Relaxed structures: Fm-3m HfN(100) on Pmmn Cu3Ge(100)

7 cells of HfN(100) on 3 of Cu3Ge(100), with [013] along [01-1]; the film is strained by +3.9% and −4.5% in the plane and +0.2% along its normal. The learned potential PET-MAD placed the film on the substrate, for up to three pairs of terminations. DFT then relaxed up to 6 Å on each side of the interface, with the rest of the substrate held and the rest of the film rigid, and the same atoms of each slab alone.

The strained slab of Fm-3m HfN(100) alone (42 Hf and 42 N atoms), relaxed in r2SCAN+rVV10:
84
Lattice="4.5194 5.2182 0 -9.0388 5.2182 0 0 0 25.6" pbc="T T F"
N 0.135 0.966 7.088
N 0.781 3.947 7.088
N -2.447 4.693 7.088
N -5.676 5.438 7.088
N 1.426 6.929 7.088
N -1.802 7.675 7.088
N -5.03 8.42 7.088
Hf -1.156 2.829 7.268
Hf -4.384 3.575 7.268
Hf 2.717 5.066 7.268
Hf -0.511 5.811 7.268
Hf -3.739 6.556 7.268
Hf -6.967 7.302 7.268
Hf -3.093 9.538 7.268
N -1.157 2.829 9.373
N -4.385 3.575 9.373
N 2.717 5.066 9.373
N -0.511 5.811 9.373
N -3.739 6.557 9.373
N -6.967 7.302 9.373
N -3.093 9.539 9.372
Hf 0.135 0.966 9.451
Hf 0.78 3.947 9.451
Hf -2.448 4.693 9.451
Hf -5.676 5.438 9.451
Hf 1.426 6.929 9.451
Hf -1.802 7.675 9.451
Hf -5.03 8.42 9.451
Hf -1.156 2.829 11.618
Hf -4.385 3.575 11.618
Hf 2.717 5.066 11.618
Hf -0.511 5.811 11.618
Hf -3.739 6.557 11.618
Hf -6.967 7.302 11.618
Hf -3.093 9.539 11.618
N 0.135 0.966 11.721
N 0.78 3.948 11.721
N -2.448 4.693 11.721
N -5.676 5.439 11.721
N 1.426 6.929 11.721
N -1.802 7.675 11.721
N -5.03 8.42 11.721
Hf 0.135 0.966 13.923
N -1.156 2.829 13.923
N -4.384 3.575 13.923
Hf 0.781 3.948 13.923
Hf -2.447 4.693 13.923
N 2.717 5.066 13.923
Hf -5.676 5.439 13.923
N -0.511 5.811 13.923
N -3.739 6.557 13.923
Hf 1.426 6.929 13.923
N -6.967 7.302 13.923
Hf -1.802 7.675 13.923
Hf -5.03 8.42 13.923
N -3.093 9.539 13.923
N 0.137 0.964 16.198
Hf -1.156 2.829 16.172
Hf -4.384 3.574 16.172
N 0.783 3.946 16.198
N -2.445 4.691 16.198
Hf 2.717 5.065 16.172
N -5.673 5.437 16.198
Hf -0.511 5.81 16.172
Hf -3.739 6.556 16.172
N 1.429 6.928 16.198
Hf -6.967 7.301 16.172
N -1.8 7.673 16.198
N -5.028 8.419 16.198
Hf -3.093 9.538 16.172
Hf 0.138 0.966 18.337
Hf 0.784 3.948 18.337
Hf -2.445 4.693 18.337
Hf -5.673 5.439 18.337
Hf 1.429 6.929 18.337
Hf -1.799 7.675 18.337
Hf -5.027 8.42 18.337
N -1.151 2.829 18.528
N -4.38 3.574 18.528
N 2.722 5.065 18.528
N -0.506 5.81 18.528
N -3.734 6.556 18.528
N -6.962 7.301 18.528
N -3.088 9.538 18.528
